Relaxed structures from a DFT study of these cases:
- an O vacancy with 2 N in place of 2 O beside it near the interface of amorphous Al2O3 on amorphous InGaZnO4
- an O vacancy near the interface of amorphous Al2O3 on amorphous InGaZnO4

They can include metastable forms and reference structures, such as a clean host or a free molecule. Learned potentials proposed many of the starting structures, and made any amorphous part.

A periodic cell (Al52Ga20In20N2O155Zn20, charge +4), relaxed in r2SCAN:
269
Lattice="11 0 0 0 11 0 0 0 25.6374" pbc="T T T"
O 7.58 9.498 0.237
Ga 8.313 3.751 0.319
O 0.279 9.934 0.254
In 2.596 3.954 0.526
O 5.688 7.188 0.636
Zn 3.572 0.543 0.705
Zn 7.003 0.271 0.761
In 9.415 9.111 1.042
Ga 5.711 5.31 1.076
O 8.992 5.329 1.081
In 3.586 7.515 1.112
O 5.88 3.249 1.192
In 10.961 6.161 1.164
O 1.41 7.739 1.169
O 3.86 5.381 1.386
O 9.105 2.665 1.62
O 3.13 2.196 1.697
Zn 0.002 2.923 1.655
O 3.311 9.885 1.711
O 0.432 0.995 1.762
Zn 1.441 9.665 1.85
O 0.943 4.501 2.196
O 5.8 0.308 2.425
O 8.722 10.67 2.419
O 9.61 7.571 2.526
Ga 5.734 2.148 2.581
O 6.409 5.605 2.866
Zn 8.443 5.846 2.906
Ga 10.297 0.371 3.039
O 4.307 7.741 3.114
Ga 2.839 2.049 3.479
Zn 8.808 2.942 3.487
O 0.313 9.775 3.463
In 4.234 9.934 3.576
O 7.112 2.169 3.837
O 0.998 6.756 3.753
O 4.577 2.759 3.922
Zn 4.955 4.764 3.911
Ga 1.311 4.92 3.975
Ga 10.674 8.026 3.962
In 7.317 10.962 4.114
O 9.381 4.596 4.238
Zn 2.829 7.173 4.22
In 6.034 7.372 4.294
O 1.642 3.063 4.38
O 2.922 0.485 4.454
O 10.068 1.528 4.459
O 3.194 5.259 4.58
O 5.969 9.44 4.583
O 7.938 6.969 4.981
Zn 1.476 10.187 4.978
O 2.889 8.886 5.097
O 8.717 10.097 5.435
Ga 5.795 2.519 5.46
O 6.18 4.342 5.522
Zn 0.096 2.985 5.604
O 10.666 8.236 5.773
O 0.84 4.926 5.925
In 8.293 5.066 5.911
O 6.658 1 5.973
O 5.089 6.884 6.173
In 2.791 4.06 6.315
In 9.7 0.599 6.407
In 8.647 8.296 6.546
O 4.215 2.429 6.594
Zn 2.848 0.939 6.661
Zn 0.305 6.596 6.651
O 0.752 10.837 6.664
In 3.852 8.344 6.872
O 9.751 2.663 7.034
O 1.564 2.502 7.115
O 4.167 10.442 7.233
Zn 5.71 5.408 7.301
O 9.431 6.381 7.321
O 1.736 7.748 7.542
In 6.357 10.866 7.633
O 7.46 4.517 7.782
O 7.042 8.866 7.79
Ga 0.781 9.357 7.758
O 8.417 0.508 8.122
O 3.992 4.542 8.052
Ga 4.348 2.643 8.547
In 8.073 2.636 8.496
O 10.097 9.204 8.561
O 6.062 1.962 8.682
In 0.279 3.04 8.661
Zn 8.671 5.559 8.93
O 4.111 8.373 9.034
O 3.294 1.181 9.106
Ga 3.837 10.315 9.111
O 1.904 9.831 9.258
O 5.841 6.087 9.397
Zn 2.209 7.748 9.497
O 9.55 3.897 9.588
In 6.24 8.135 9.551
O 10.879 1.319 9.814
Ga 4.303 5.215 9.793
O 5.645 10.432 9.777
O 1.724 3.981 9.91
In 9.325 10.983 9.922
Zn 1.614 0.58 10.017
Ga 9.987 8.056 10.02
O 8.374 7.142 10.068
O 0.474 7.048 10.217
O 4.372 3.455 10.446
Zn 6.125 1.273 10.52
O 8.061 1.574 10.598
O 3.154 6.366 10.733
Ga 2.72 3.04 11.236
In 1.028 5.398 11.312
O 9.746 9.445 11.277
In 9.368 2.89 11.565
O 2.154 1.358 11.706
O 5.793 8.326 11.698
Zn 7.908 6.379 11.759
Ga 4.054 7.652 11.751
O 3.272 9.367 11.834
O 8.037 4.425 12.047
O 0.2 3.517 12.137
O 5.214 1.037 12.197
Zn 5.157 10.134 12.276
O 2.629 4.172 12.76
O 9.938 1.139 12.873
Ga 0.822 1.2 12.96
O 6.195 6.162 13.021
Ga 9.753 8.954 13.065
O 8.37 7.71 13.18
O 0.471 5.661 13.315
O 0.545 8.28 13.31
Ga 2.145 9.268 13.264
Al 6.999 4.655 13.404
O 3.583 7.111 13.409
Zn 4.162 5.165 13.474
Ga 5.194 1.984 13.66
O 5.577 3.701 13.72
Al 0.953 3.993 13.731
Ga 6.559 7.941 13.706
O 6.175 9.81 14.018
O 1.398 10.762 13.983
O 1.097 2.349 14.294
Al 0.624 6.912 14.463
O 9.53 9.857 14.638
In 9.44 0.941 14.895
N 8.202 4.894 14.858
O 3.091 9.172 14.949
N 8.748 3.783 15.085
Al 3.553 7.461 15.188
O 5.245 1.361 15.36
O 4.037 5.67 15.428
O 10.298 7.147 15.545
O 5.919 7.388 15.473
Al 6.16 10.764 15.533
O 0.826 4.319 15.636
O 1.944 6.772 15.566
Al 1.99 10.377 15.724
O 3.113 3.359 15.846
O 7.75 0.364 16.115
Al 1.411 2.505 16.052
Al 2.421 5.041 16.076
Al 8.831 6.37 16.109
Al 9.947 8.857 16.055
O 2.229 0.964 16.358
O 10.501 1.959 16.398
O 0.507 9.61 16.418
Al 4.593 2.747 16.514
Al 5.318 5.967 16.55
O 8.361 8.098 16.468
O 5.589 9.644 16.773
Al 9.576 3.438 16.861
O 5.654 4.187 16.892
Al 6.712 8.212 17.007
O 8.911 5.101 17.333
O 4.06 7.448 17.331
O 7.92 2.772 17.386
O 6.706 6.329 17.599
O 2.792 10.02 17.596
Al 7.832 1.063 17.793
Al 7.208 4.362 17.779
O 2.474 5.186 17.84
Al 4.271 9.191 17.872
O 4.299 1.9 17.986
O 1.505 2.6 18.028
Al 1.026 9.524 18.141
Al 2.635 1.018 18.178
Al 2.75 6.798 18.453
O 10.276 3.438 18.554
O 1.418 7.879 18.579
O 10.258 9.045 18.643
O 6.451 0.44 18.66
O 9.35 0.727 18.667
Al 10.91 1.75 18.737
O 0.953 0.194 18.813
Al 1.177 4.268 18.751
O 6.856 8.513 18.764
O 0.115 5.687 18.906
Al 9.459 5.004 19.34
Al 7.273 6.822 19.329
Al 10.736 7.388 19.352
Al 5.111 1.444 19.541
O 7.518 4.681 19.479
O 8.993 6.803 19.47
O 4.583 9.25 19.643
Al 9.49 10.261 19.69
O 3.34 0.794 19.904
Al 6.401 9.934 19.867
O 3.498 6.667 20.024
O 1.923 4.216 20.403
O 5.971 6.351 20.418
O 0.502 1.897 20.465
O 5.994 2.741 20.489
O 8.014 10.218 20.565
Al 1.032 0.169 20.747
Al 4.883 7.715 20.835
O 2.065 9.697 20.831
O 5.566 0.287 20.919
Al 6.177 4.569 20.871
O 9.847 4.649 21.029
Al 3.77 10.371 21.013
O 0.173 7.413 21.058
O 10.478 10.383 21.095
Al 2.993 5.431 21.173
Al 1.334 2.961 21.547
O 6.271 8.739 21.463
O 4.423 4.521 21.691
Al 1.688 8.154 21.83
Al 6.626 1.616 21.864
Al 0.119 5.745 21.922
O 3.652 8.313 22.031
Al 7.627 9.611 22.191
O 8.282 2.325 22.279
O 1.896 6.279 22.25
Al 8.883 4.169 22.45
O 7.215 4.839 22.354
O 1.048 0.462 22.542
O 2.738 2.42 22.527
O 0.536 3.984 22.701
O 3.892 10.909 22.806
Al 10.638 10.248 22.896
O 7.012 0.092 23.045
Al 4.175 3.326 22.971
O 9.106 9.072 23.013
O 5.631 2.346 23.172
O 9.82 5.921 23.153
Al 2.504 0.832 23.349
O 0.803 8.869 23.301
O 5.046 6.471 23.533
Al 6.591 5.778 23.731
Al 4.168 7.939 23.672
Al 9.303 7.455 23.797
Al 5.376 10.849 23.8
Al 8.729 1.713 23.901
O 10.04 0.542 24.2
O 9.352 3.527 24.225
O 7.598 7.18 24.213
O 5.389 9.136 24.27
Al 0.131 3.953 24.379
O 4.088 3.469 24.729
O 2.857 8.077 24.808
O 2.168 0.529 25.005
Al 1.068 8.413 25.041
Al 5.743 2.637 25.06
O 6.706 4.623 25.111
O 7.531 1.961 25.212
O 1.033 5.174 25.244
Al 6.578 8.236 25.222
O 5.232 0.81 25.3
O 10.297 7.676 25.253
O 0.634 2.598 25.382
Al 0.466 0.766 25.527

A periodic cell (Al52Ga20In20N2O155Zn20, charge +4), relaxed in r2SCAN:
269
Lattice="11 0 0 0 11 0 0 0 25.6374" pbc="T T T"
Ga 8.285 3.763 0.344
O 7.591 9.523 0.276
O 0.275 9.954 0.27
In 2.589 3.985 0.531
O 5.671 7.211 0.597
Zn 6.93 0.289 0.684
Zn 3.561 0.555 0.681
Ga 5.709 5.345 1.088
O 8.993 5.335 1.083
In 10.969 6.168 1.148
In 3.583 7.548 1.099
O 1.409 7.75 1.141
In 9.427 9.121 1.104
O 5.912 3.274 1.199
O 3.858 5.415 1.379
O 3.14 2.223 1.648
O 9.084 2.659 1.627
O 3.37 9.842 1.623
Zn 10.979 2.927 1.652
O 0.443 1.011 1.786
Zn 1.494 9.676 1.836
O 0.952 4.492 2.18
O 5.846 0.31 2.369
O 9.683 7.542 2.546
Ga 5.803 2.138 2.575
O 8.845 10.592 2.576
O 6.439 5.624 2.865
Zn 8.485 5.816 2.931
Ga 10.418 0.342 3.14
O 4.384 7.755 3.107
Ga 2.886 2.037 3.434
Zn 8.865 2.868 3.523
O 0.441 9.747 3.496
In 4.358 9.931 3.487
O 1.125 6.742 3.717
O 7.154 2.117 3.847
O 4.623 2.737 3.904
Zn 5.014 4.754 3.932
Ga 1.372 4.897 3.957
Ga 10.796 7.989 3.955
O 3.009 0.41 4.239
O 9.386 4.549 4.242
In 7.466 10.977 4.21
Zn 2.939 7.161 4.263
In 6.118 7.393 4.302
O 1.691 3.022 4.378
O 10.109 1.457 4.573
O 3.243 5.225 4.585
O 6.08 9.47 4.56
O 7.996 6.942 5.029
Zn 1.658 10.199 4.967
O 3.026 8.866 5.152
Ga 5.785 2.472 5.471
O 6.196 4.288 5.522
Zn 0.104 2.937 5.614
O 8.728 10.136 5.715
O 10.746 8.168 5.76
O 0.848 4.878 5.869
In 8.32 5.013 5.931
O 6.782 1.069 6.053
O 5.154 6.835 6.142
In 2.797 3.993 6.289
O 4.188 2.332 6.593
In 8.758 8.236 6.63
In 9.848 0.527 6.713
Zn 0.35 6.527 6.662
O 0.973 10.786 6.706
In 3.967 8.293 6.914
Zn 2.769 0.898 6.986
O 9.737 2.631 7.087
O 1.535 2.54 7.189
Zn 5.723 5.355 7.277
O 9.478 6.268 7.351
O 4.361 10.353 7.366
O 1.848 7.615 7.561
In 6.512 10.778 7.584
Ga 0.917 9.235 7.727
O 7.446 4.436 7.782
O 7.049 8.781 7.827
O 4.005 4.483 8.037
O 10.193 9.041 8.349
O 8.452 0.431 8.404
Ga 4.362 2.589 8.54
In 8.025 2.559 8.516
O 6.025 1.803 8.719
In 0.211 3.088 8.714
O 3.313 1.079 9.044
Zn 8.593 5.515 8.96
O 4.18 8.245 9.081
Ga 3.925 10.179 9.213
O 1.994 9.718 9.29
O 10.938 1.143 9.435
O 5.879 6.005 9.368
Zn 2.264 7.628 9.544
In 6.28 8.041 9.599
O 9.447 3.853 9.658
Ga 4.317 5.183 9.775
Zn 1.63 0.512 9.94
Ga 10.025 8.082 9.894
O 1.588 4.061 9.989
O 8.398 7.187 9.995
O 5.595 10.218 10.195
O 0.484 7.057 10.284
In 9.373 0.239 10.4
O 4.296 3.414 10.416
Zn 6.03 1.214 10.567
O 7.904 1.712 10.728
O 3.203 6.282 10.803
Ga 2.642 3.102 11.209
O 9.842 9.391 11.217
In 0.856 5.423 11.454
O 2.092 1.41 11.598
In 9.054 3.114 11.701
Zn 7.941 6.648 11.779
O 7.747 4.789 11.918
Ga 4.119 7.483 11.896
O 3.395 9.215 11.929
O 5.969 7.761 11.969
O 5.031 1.056 12.187
O 10.925 3.603 12.213
Zn 5.181 10.113 12.267
O 10.033 0.893 12.501
O 2.363 4.13 12.795
Ga 0.835 1.15 12.875
Ga 9.886 8.972 13.017
O 8.427 7.844 13.181
Ga 2.209 9.165 13.339
O 5.371 3.861 13.424
Al 6.993 4.559 13.452
O 0.268 5.679 13.504
O 3.587 6.998 13.54
O 0.58 8.23 13.452
Ga 5.183 2.092 13.566
Zn 3.802 5.048 13.678
Al 0.727 3.979 13.809
Ga 6.691 8.048 13.864
O 6.259 9.934 13.937
O 1.499 10.767 13.917
N 8.119 3.18 13.965
O 0.779 2.273 14.313
O 6.864 5.965 14.402
O 9.611 9.859 14.583
Al 0.515 6.904 14.7
In 9.661 0.859 14.836
N 8.896 2.836 14.849
O 3.077 9.171 15.014
O 5.326 1.47 15.259
Al 3.657 7.507 15.394
O 5.63 7.732 15.43
Al 6.214 10.865 15.478
O 4.114 5.705 15.582
O 1.97 6.739 15.619
O 3.135 3.395 15.729
O 0.824 4.274 15.697
Al 2.016 10.444 15.703
Al 5.827 5.848 15.845
O 10.277 7.25 15.915
O 7.814 0.297 16.108
Al 1.399 2.513 16.055
Al 2.467 5.056 16.132
Al 9.901 9.009 16.118
O 2.322 1.042 16.291
Al 4.632 2.772 16.418
O 0.493 9.768 16.416
O 5.852 4.109 16.54
O 8.235 8.396 16.461
O 10.629 1.863 16.599
Al 9.566 3.325 16.72
O 8.778 4.934 16.736
Al 8.827 6.692 16.841
O 5.528 9.864 16.776
Al 6.538 8.356 16.948
O 6.821 6.416 17.27
O 3.948 7.709 17.343
O 7.971 2.66 17.387
Al 7.271 4.24 17.562
O 2.757 10.175 17.631
Al 7.847 0.972 17.765
O 4.359 1.995 17.939
O 2.501 5.232 17.881
Al 4.234 9.36 17.887
O 1.57 2.66 18.028
Al 1.037 9.61 18.131
Al 2.666 1.098 18.157
Al 2.804 6.88 18.411
O 10.226 3.5 18.455
O 1.422 7.933 18.536
Al 10.88 1.776 18.604
O 10.258 9.084 18.608
O 6.458 0.439 18.68
O 9.334 0.717 18.691
O 8.988 6.769 18.728
O 6.707 8.457 18.734
O 0.935 0.263 18.815
Al 1.234 4.293 18.755
O 0.129 5.684 18.936
Al 7.167 6.726 19.099
O 7.543 4.79 19.233
Al 10.806 7.419 19.227
Al 9.481 4.946 19.274
Al 5.151 1.501 19.507
O 4.549 9.346 19.665
Al 9.485 10.27 19.689
O 3.383 0.88 19.867
Al 6.366 9.943 19.869
O 3.491 6.718 20.017
O 5.971 6.358 20.337
O 0.439 1.982 20.404
O 1.912 4.242 20.421
O 6.025 2.828 20.451
O 8.002 10.11 20.526
Al 0.96 0.256 20.72
Al 4.863 7.748 20.821
O 2.018 9.785 20.804
O 5.594 0.368 20.924
Al 6.102 4.617 20.887
O 9.699 4.818 20.987
O 0.044 7.485 20.975
Al 3.733 10.448 20.985
O 10.438 10.435 21.105
Al 2.947 5.49 21.158
Al 1.274 2.992 21.539
O 6.214 8.77 21.484
O 4.378 4.57 21.683
Al 6.625 1.68 21.849
Al 1.63 8.232 21.79
Al 0.031 5.832 21.874
O 3.595 8.359 22.004
O 1.795 6.352 22.175
Al 7.596 9.628 22.188
O 8.278 2.385 22.273
O 7.176 4.89 22.335
O 1.004 0.556 22.514
Al 8.858 4.236 22.468
O 2.677 2.5 22.556
O 0.384 4.016 22.64
O 3.856 10.974 22.771
Al 10.601 10.302 22.899
O 7.013 0.136 23.027
Al 4.142 3.374 22.97
O 9.075 9.113 23.021
O 5.61 2.405 23.142
O 9.768 5.984 23.139
Al 2.464 0.885 23.339
O 0.769 8.922 23.279
O 5.026 6.536 23.45
Al 4.148 8.003 23.64
Al 6.555 5.829 23.728
Al 5.355 10.906 23.75
Al 9.269 7.507 23.818
Al 8.717 1.756 23.896
O 10.017 0.572 24.203
O 9.316 3.574 24.238
O 7.565 7.226 24.213
O 5.378 9.196 24.257
Al 0.104 3.961 24.361
O 4.082 3.524 24.723
O 2.837 8.102 24.775
O 2.141 0.543 24.988
Al 5.732 2.697 25.049
Al 1.054 8.444 25.027
O 6.675 4.657 25.095
O 7.509 1.991 25.194
O 1.026 5.178 25.21
Al 6.564 8.295 25.226
O 5.204 0.863 25.25
O 10.283 7.707 25.256
O 0.596 2.605 25.367
Al 0.448 0.78 25.545

A periodic cell (Al52Ga20In20N2O155Zn20, charge +4), relaxed in r2SCAN:
269
Lattice="11 0 0 0 11 0 0 0 25.6374" pbc="T T T"
Ga 8.308 3.744 0.302
O 7.562 9.486 0.263
O 0.277 9.941 0.266
In 2.595 3.967 0.49
O 5.68 7.189 0.645
Zn 6.98 0.267 0.743
Zn 3.561 0.558 0.695
Ga 5.713 5.313 1.062
O 8.975 5.332 1.07
In 3.579 7.505 1.124
In 9.408 9.119 1.05
O 5.876 3.261 1.184
In 10.941 6.168 1.154
O 1.404 7.737 1.192
O 3.861 5.371 1.4
O 9.107 2.676 1.62
Zn 0.006 2.949 1.644
O 3.13 2.223 1.68
O 3.3 9.911 1.72
O 0.437 1.017 1.762
Zn 1.435 9.669 1.852
O 0.916 4.54 2.217
O 5.801 0.327 2.438
O 8.717 10.681 2.428
Ga 5.739 2.168 2.575
O 9.605 7.577 2.553
O 6.409 5.63 2.866
Zn 8.436 5.854 2.888
Ga 10.289 0.401 3.023
O 4.294 7.76 3.129
Ga 2.843 2.094 3.455
Zn 8.814 2.975 3.479
O 0.298 9.794 3.464
In 4.246 9.958 3.559
O 7.115 2.205 3.836
O 1.003 6.801 3.841
O 4.582 2.792 3.915
Zn 4.941 4.795 3.884
Ga 1.312 4.957 3.982
Ga 10.659 8.055 3.991
In 7.316 10.976 4.114
O 9.37 4.63 4.243
Zn 2.84 7.219 4.281
In 6.032 7.397 4.301
O 2.928 0.53 4.444
O 1.655 3.095 4.379
O 10.065 1.553 4.452
O 3.196 5.293 4.588
O 5.958 9.465 4.599
Zn 1.476 10.224 4.943
O 7.925 7.015 5.025
O 2.914 8.955 5.129
Ga 5.832 2.557 5.436
O 8.712 10.102 5.434
O 6.181 4.388 5.527
Zn 0.108 2.993 5.596
O 10.674 8.281 5.817
O 0.842 4.923 5.947
In 8.289 5.105 5.917
O 6.647 1.01 5.955
O 5.076 6.951 6.184
In 2.805 4.09 6.314
In 9.697 0.611 6.389
Zn 2.871 0.971 6.518
O 4.244 2.454 6.583
Zn 0.306 6.602 6.641
In 8.63 8.332 6.59
O 0.735 10.857 6.627
In 3.877 8.436 6.905
O 9.795 2.655 7.048
O 1.621 2.478 7.091
Zn 5.724 5.474 7.295
O 9.435 6.409 7.323
O 4.124 10.573 7.325
O 1.755 7.756 7.534
Ga 0.743 9.336 7.657
In 6.344 10.933 7.659
O 7.478 4.529 7.8
O 7.013 8.931 7.831
O 4.015 4.588 8.023
O 8.418 0.525 8.108
Ga 4.422 2.688 8.487
In 8.115 2.659 8.505
O 10.088 9.206 8.533
O 6.1 1.94 8.648
In 0.355 2.981 8.655
Zn 8.706 5.572 8.935
O 4.091 8.452 9.059
O 1.885 9.87 9.192
Ga 3.806 10.416 9.193
O 3.321 1.341 9.409
O 5.845 6.158 9.357
Zn 2.229 7.813 9.489
O 9.655 3.934 9.569
In 6.207 8.199 9.592
O 10.796 1.333 9.837
Ga 4.352 5.224 9.783
O 1.904 3.838 9.886
O 5.611 10.493 9.864
In 9.236 10.992 9.927
Ga 10.003 8.075 10
O 8.399 7.164 10.062
Zn 1.402 0.385 10.166
O 0.503 7.066 10.188
O 4.578 3.475 10.361
Zn 6.085 1.408 10.587
O 8.039 1.641 10.591
O 3.166 6.33 10.746
Ga 2.983 2.615 10.958
In 1.11 5.36 11.111
O 9.824 9.486 11.252
In 9.455 2.905 11.536
Zn 7.898 6.401 11.745
O 5.731 8.342 11.713
O 1.968 1.232 11.763
Ga 4.01 7.646 11.804
O 3.181 9.329 11.84
O 0.32 3.631 12.013
O 8.147 4.447 12.03
O 4.949 1.154 12.133
Zn 5.106 10.235 12.242
O 3.173 3.447 12.825
O 9.893 1.235 12.899
O 6.28 6.14 13
Ga 9.741 8.969 13.042
Ga 0.738 1.138 13.117
O 8.324 7.793 13.108
O 0.531 8.168 13.231
O 1.273 5.503 13.342
Ga 2.085 9.251 13.291
Al 1.457 3.765 13.364
Al 7.077 4.607 13.383
Ga 4.623 2.239 13.542
O 3.677 7.051 13.472
Zn 4.354 5.189 13.57
Ga 6.509 7.974 13.676
O 5.677 3.692 13.77
O 6.081 9.846 13.96
O 1.33 10.711 14.066
O 0.983 2.465 14.356
Al 0.696 6.786 14.37
O 9.55 9.929 14.582
N 8.275 4.809 14.837
In 9.265 1.083 14.923
O 3.014 9.104 14.956
N 8.878 3.74 15.102
O 5.015 1.419 15.21
O 10.246 7.075 15.292
Al 3.49 7.41 15.268
O 5.953 7.368 15.447
Al 6.005 10.863 15.445
O 3.984 5.645 15.501
O 1.86 6.723 15.652
O 2.986 3.384 15.815
Al 1.967 10.325 15.801
Al 9.964 8.815 15.901
O 7.609 0.417 16.063
Al 8.84 6.336 16.064
Al 1.312 2.471 16.16
Al 2.295 5.021 16.205
O 0.612 4.229 16.334
O 2.189 0.945 16.356
O 8.417 8.077 16.436
O 0.482 9.511 16.441
O 10.494 1.868 16.453
Al 4.523 2.754 16.463
Al 5.332 5.94 16.55
O 5.56 9.666 16.706
Al 9.846 3.556 16.84
O 5.662 4.157 16.867
Al 6.738 8.246 16.944
O 8.016 2.773 17.33
O 8.948 5.12 17.324
O 4.039 7.466 17.312
O 6.725 6.332 17.566
O 2.767 9.995 17.585
Al 7.261 4.311 17.727
Al 7.825 1.088 17.767
O 4.28 1.891 17.944
O 2.549 5.175 17.936
Al 4.279 9.203 17.853
O 1.516 2.521 18.116
Al 2.615 0.997 18.194
Al 0.976 9.481 18.181
Al 2.769 6.806 18.49
O 6.446 0.449 18.649
O 10.284 3.422 18.627
O 1.421 7.858 18.628
O 9.319 0.698 18.676
Al 1.135 4.255 18.7
O 6.854 8.532 18.711
O 10.259 9.018 18.732
O 0.93 0.15 18.844
Al 10.88 1.719 18.77
O 0.097 5.687 18.935
Al 7.264 6.829 19.283
O 7.513 4.645 19.443
Al 9.445 4.989 19.36
Al 10.715 7.37 19.398
Al 5.103 1.439 19.511
O 8.97 6.788 19.508
O 4.584 9.243 19.631
Al 9.473 10.25 19.712
Al 6.396 9.936 19.848
O 3.358 0.768 19.886
O 3.508 6.679 20.058
O 1.889 4.213 20.394
O 5.977 6.347 20.386
O 0.471 1.856 20.507
O 5.977 2.732 20.478
O 7.993 10.209 20.573
Al 0.998 0.14 20.776
Al 6.179 4.563 20.83
Al 4.885 7.702 20.844
O 5.565 0.279 20.915
O 2.054 9.687 20.853
Al 3.766 10.355 21.011
O 9.826 4.649 21.058
O 0.153 7.399 21.102
O 10.442 10.373 21.134
Al 2.977 5.411 21.159
Al 1.322 2.959 21.529
O 6.266 8.724 21.464
O 4.419 4.516 21.676
Al 6.611 1.603 21.841
Al 1.683 8.137 21.843
Al 0.118 5.726 21.937
O 3.655 8.325 22.04
Al 7.618 9.597 22.192
O 8.264 2.31 22.274
O 7.2 4.83 22.338
O 1.904 6.269 22.259
Al 8.856 4.137 22.446
O 2.729 2.404 22.509
O 1.034 0.423 22.577
O 0.547 3.975 22.706
O 3.889 10.908 22.809
Al 4.169 3.311 22.943
Al 10.622 10.226 22.921
O 9.089 9.059 23.038
O 7.018 0.087 23.056
O 5.621 2.326 23.165
O 9.847 5.898 23.208
Al 2.497 0.826 23.345
O 0.791 8.846 23.323
O 5.043 6.479 23.544
Al 6.584 5.773 23.712
Al 4.163 7.947 23.677
Al 9.305 7.44 23.808
Al 5.373 10.855 23.794
Al 8.7 1.683 23.892
O 10.02 0.532 24.223
O 9.334 3.507 24.219
O 7.596 7.165 24.22
O 5.387 9.142 24.277
Al 0.106 3.973 24.368
O 4.084 3.473 24.706
O 2.858 8.079 24.829
O 2.161 0.548 25.009
Al 5.736 2.643 25.045
O 6.698 4.617 25.096
Al 1.066 8.412 25.055
O 7.519 1.956 25.216
O 1.025 5.181 25.248
Al 6.572 8.228 25.218
O 5.226 0.813 25.304
O 10.286 7.683 25.278
O 0.622 2.617 25.38
Al 0.455 0.779 25.519
